Relaxed structures: Pm-3m LaSn3(111) on P63/mmc Mg(0001)

4 cells of LaSn3(111) on 19 of Mg(0001), with [1-10] along [7-810]; the film is strained by +1.3% and +1.3% in the plane and −0.8% along its normal. The learned potential PET-MAD placed the film on the substrate, for up to three pairs of terminations. DFT then relaxed up to 6 Å on each side of the interface, with the rest of the substrate held and the rest of the film rigid, and the same atoms of each slab alone.

The interface (20 La, 95 Mg and 60 Sn atoms), relaxed in r2SCAN+rVV10:
175
Lattice="-1.5709 -13.6042 0 10.9962 -8.1625 0 0 0 38.4" pbc="T T F"
Mg 6.284 -18.139 7.219
Mg 9.425 -18.139 7.219
Mg 1.571 -15.418 7.219
Mg 4.713 -15.418 7.219
Mg 7.855 -15.418 7.219
Mg 0 -12.697 7.219
Mg 3.142 -12.697 7.219
Mg 6.284 -12.697 7.219
Mg 9.425 -12.697 7.219
Mg 1.571 -9.976 7.219
Mg 4.713 -9.976 7.219
Mg 7.855 -9.976 7.219
Mg 0 -7.255 7.219
Mg 3.142 -7.255 7.219
Mg 6.284 -7.255 7.219
Mg 9.425 -7.255 7.219
Mg 1.571 -4.534 7.219
Mg 4.713 -4.534 7.219
Mg 0 -1.814 7.219
Mg 9.427 -19.954 9.836
Mg 4.714 -17.233 9.836
Mg 7.856 -17.233 9.836
Mg 0.001 -14.512 9.836
Mg 3.143 -14.512 9.836
Mg 6.285 -14.512 9.836
Mg 9.427 -14.512 9.836
Mg 1.572 -11.791 9.836
Mg 4.714 -11.791 9.836
Mg 7.856 -11.791 9.836
Mg 0.001 -9.07 9.836
Mg 3.143 -9.07 9.836
Mg 6.285 -9.071 9.836
Mg 9.427 -9.071 9.836
Mg 1.572 -6.35 9.836
Mg 4.714 -6.35 9.836
Mg 7.856 -6.35 9.836
Mg 0.001 -3.629 9.836
Mg 3.143 -3.629 9.836
Mg 6.283 -18.139 12.433
Mg 9.425 -18.139 12.433
Mg 1.571 -15.418 12.433
Mg 4.713 -15.418 12.433
Mg 7.854 -15.418 12.433
Mg 0 -12.697 12.433
Mg 3.142 -12.697 12.433
Mg 6.283 -12.697 12.433
Mg 9.425 -12.697 12.433
Mg 1.571 -9.976 12.433
Mg 4.713 -9.976 12.433
Mg 7.854 -9.976 12.433
Mg 0 -7.256 12.433
Mg 3.142 -7.256 12.433
Mg 6.283 -7.256 12.433
Mg 9.425 -7.256 12.433
Mg 1.571 -4.535 12.433
Mg 4.713 -4.535 12.433
Mg 0 -1.814 12.433
Mg 1.568 -6.383 14.928
Mg -0.028 -3.606 14.932
Mg 3.174 -3.614 14.931
Mg 9.412 -19.969 15.017
Mg 4.697 -17.228 15.041
Mg 7.87 -17.232 15.017
Mg 6.291 -14.552 15.023
Mg -0.005 -14.523 15.045
Mg 3.132 -14.486 15.044
Mg 1.532 -11.773 15.019
Mg 4.71 -11.786 15.042
Mg 0.01 -9.058 15.033
Mg 3.171 -9.076 15.05
Mg 9.427 -9.082 15.044
Mg 6.314 -9.044 15.027
Mg 4.702 -6.334 15.047
Mg 7.843 -6.331 15.019
Mg 9.441 -14.508 15.05
Mg 7.837 -11.806 15.056
Mg 1.566 -4.54 17.191
Mg 9.521 -18.223 17.56
Mg 6.304 -18.009 17.571
Mg 1.554 -15.509 17.613
Mg 4.615 -15.401 17.631
Mg 7.931 -15.433 17.648
Mg -0.06 -12.763 17.644
Mg 6.224 -12.821 17.586
Mg 9.51 -12.663 17.613
Mg 3.059 -12.583 17.583
Mg 7.881 -10.064 17.641
Mg 4.839 -9.962 17.6
Mg 1.628 -9.905 17.623
Mg 9.301 -7.301 17.577
Mg 3.064 -7.198 17.604
Mg 0.014 -7.176 17.718
Mg 6.252 -7.176 17.654
Mg 4.631 -4.556 17.708
Mg 0.053 -1.872 17.709
Sn 3.04 -16.556 20.233
Sn 0.419 -14.673 20.211
Sn 9.319 -14.046 20.233
Sn 9.655 -10.839 20.231
Sn 1.437 -7.979 20.22
Sn 4.347 -6.673 20.218
Sn 8.653 -20.704 20.323
Sn 6.038 -18.921 20.304
Sn 8.87 -17.53 20.287
Sn 3.426 -13.537 20.291
Sn 6.84 -12.027 20.299
Sn 3.848 -9.828 20.334
La 1.547 -4.538 20.479
La 0.804 -11.304 20.644
La 6.23 -15.423 20.654
La 7.089 -8.646 20.656
La 4.724 -11.834 23.116
La -0.759 -7.744 23.097
Sn 2.364 -6.36 23.124
La 5.5 -5.014 23.094
Sn -0.414 -4.351 23.12
Sn 2.771 -2.953 23.115
La 0.006 -0.957 23.093
Sn 7.085 -17.284 23.159
Sn 4.258 -15.216 23.173
Sn 7.513 -13.816 23.154
Sn 1.585 -13.2 23.156
Sn -1.244 -11.13 23.151
Sn 7.862 -10.476 23.177
Sn 2.012 -9.741 23.178
Sn 5.051 -8.416 23.157
Sn 8.302 -7.011 23.157
La 7.851 -19.053 25.853
Sn 5.102 -17.012 25.853
Sn 8.244 -15.652 25.853
La 2.353 -14.972 25.853
Sn 5.495 -13.611 25.853
Sn -0.396 -12.931 25.853
La 8.636 -12.251 25.853
Sn 2.745 -11.571 25.853
Sn 5.887 -10.21 25.853
Sn -0.004 -9.53 25.853
Sn 9.029 -8.85 25.853
La 3.138 -8.17 25.853
Sn 6.28 -6.809 25.853
Sn 0.389 -6.129 25.853
Sn 3.531 -4.769 25.853
Sn 0.782 -2.728 25.853
La 6.271 -15.431 28.509
La 0.773 -11.35 28.509
La 7.057 -8.629 28.509
La 1.559 -4.548 28.509
Sn 8.595 -20.792 28.584
Sn 5.973 -18.842 28.581
Sn 8.978 -17.533 28.579
Sn 3.097 -16.711 28.584
Sn 0.475 -14.76 28.581
Sn 9.381 -13.99 28.584
Sn 3.48 -13.452 28.579
Sn 6.759 -12.04 28.581
Sn 9.764 -10.731 28.579
Sn 3.882 -9.909 28.584
Sn 1.261 -7.958 28.581
Sn 4.266 -6.65 28.579
La 4.707 -11.805 31.1
La -0.791 -7.724 31.1
La 5.492 -5.003 31.1
La -0.006 -0.922 31.1
Sn 9.585 -19.264 31.269
Sn 7.152 -17.448 31.272
Sn 4.087 -15.183 31.269
Sn 7.581 -13.672 31.278
Sn 1.654 -13.367 31.272
Sn 10.371 -12.462 31.269
Sn 7.938 -10.646 31.272
Sn 2.083 -9.591 31.278
Sn 4.873 -8.381 31.269
Sn 8.367 -6.87 31.278
Sn 2.44 -6.565 31.272
Sn 2.868 -2.788 31.278

The strained slab of Pm-3m LaSn3(111) alone (20 La and 60 Sn atoms), relaxed in r2SCAN+rVV10:
80
Lattice="-1.5709 -13.6042 0 10.9962 -8.1625 0 0 0 24" pbc="T T F"
Sn 8.549 -20.674 6.538
Sn 6.107 -18.873 6.539
Sn 8.909 -17.66 6.537
Sn 3.05 -16.593 6.538
Sn 0.609 -14.791 6.539
Sn 9.334 -13.872 6.538
Sn 3.411 -13.578 6.537
Sn 6.893 -12.071 6.539
Sn 9.695 -10.858 6.537
Sn 3.836 -9.791 6.538
Sn 1.394 -7.989 6.539
Sn 4.196 -6.776 6.537
La 6.291 -15.459 6.706
La 0.793 -11.377 6.706
La 7.077 -8.657 6.706
La 1.579 -4.575 6.706
Sn 4.28 -15.205 9.241
Sn 7.484 -13.818 9.24
Sn -1.218 -11.124 9.241
Sn 1.985 -9.736 9.24
Sn 5.065 -8.403 9.241
Sn 8.269 -7.015 9.24
Sn -0.433 -4.322 9.241
Sn 2.771 -2.934 9.24
Sn 7.083 -17.288 9.252
Sn 1.585 -13.207 9.252
La 4.713 -11.813 9.28
Sn 7.868 -10.486 9.252
La -0.785 -7.731 9.28
Sn 2.37 -6.405 9.252
La 5.499 -5.011 9.28
La 0.001 -0.929 9.28
La 7.85 -19.059 11.997
Sn 5.101 -17.018 11.997
Sn 8.243 -15.658 11.997
La 2.352 -14.977 11.997
Sn 5.494 -13.617 11.997
Sn -0.397 -12.937 11.997
La 8.636 -12.257 11.997
Sn 2.745 -11.576 11.997
Sn 5.886 -10.216 11.997
Sn -0.004 -9.536 11.997
Sn 9.028 -8.855 11.997
La 3.138 -8.175 11.997
Sn 6.279 -6.815 11.997
Sn 0.389 -6.135 11.997
Sn 3.53 -4.774 11.997
Sn 0.781 -2.734 11.997
Sn 8.594 -20.797 14.728
Sn 5.973 -18.847 14.726
Sn 8.977 -17.539 14.724
Sn 3.096 -16.716 14.728
La 6.271 -15.437 14.653
Sn 0.475 -14.766 14.726
Sn 9.38 -13.995 14.728
Sn 3.479 -13.457 14.724
Sn 6.758 -12.045 14.726
La 0.772 -11.355 14.653
Sn 9.763 -10.737 14.724
Sn 3.882 -9.914 14.728
La 7.056 -8.634 14.653
Sn 1.26 -7.964 14.726
Sn 4.265 -6.655 14.724
La 1.558 -4.553 14.653
La 4.706 -11.81 17.245
La -0.792 -7.729 17.245
La 5.492 -5.008 17.245
La -0.006 -0.927 17.245
Sn 9.585 -19.27 17.413
Sn 7.152 -17.454 17.416
Sn 4.087 -15.188 17.413
Sn 7.58 -13.677 17.423
Sn 1.654 -13.373 17.416
Sn 10.37 -12.467 17.413
Sn 7.937 -10.652 17.416
Sn 2.082 -9.596 17.423
Sn 4.872 -8.386 17.413
Sn 8.366 -6.875 17.423
Sn 2.439 -6.57 17.416
Sn 2.868 -2.794 17.423
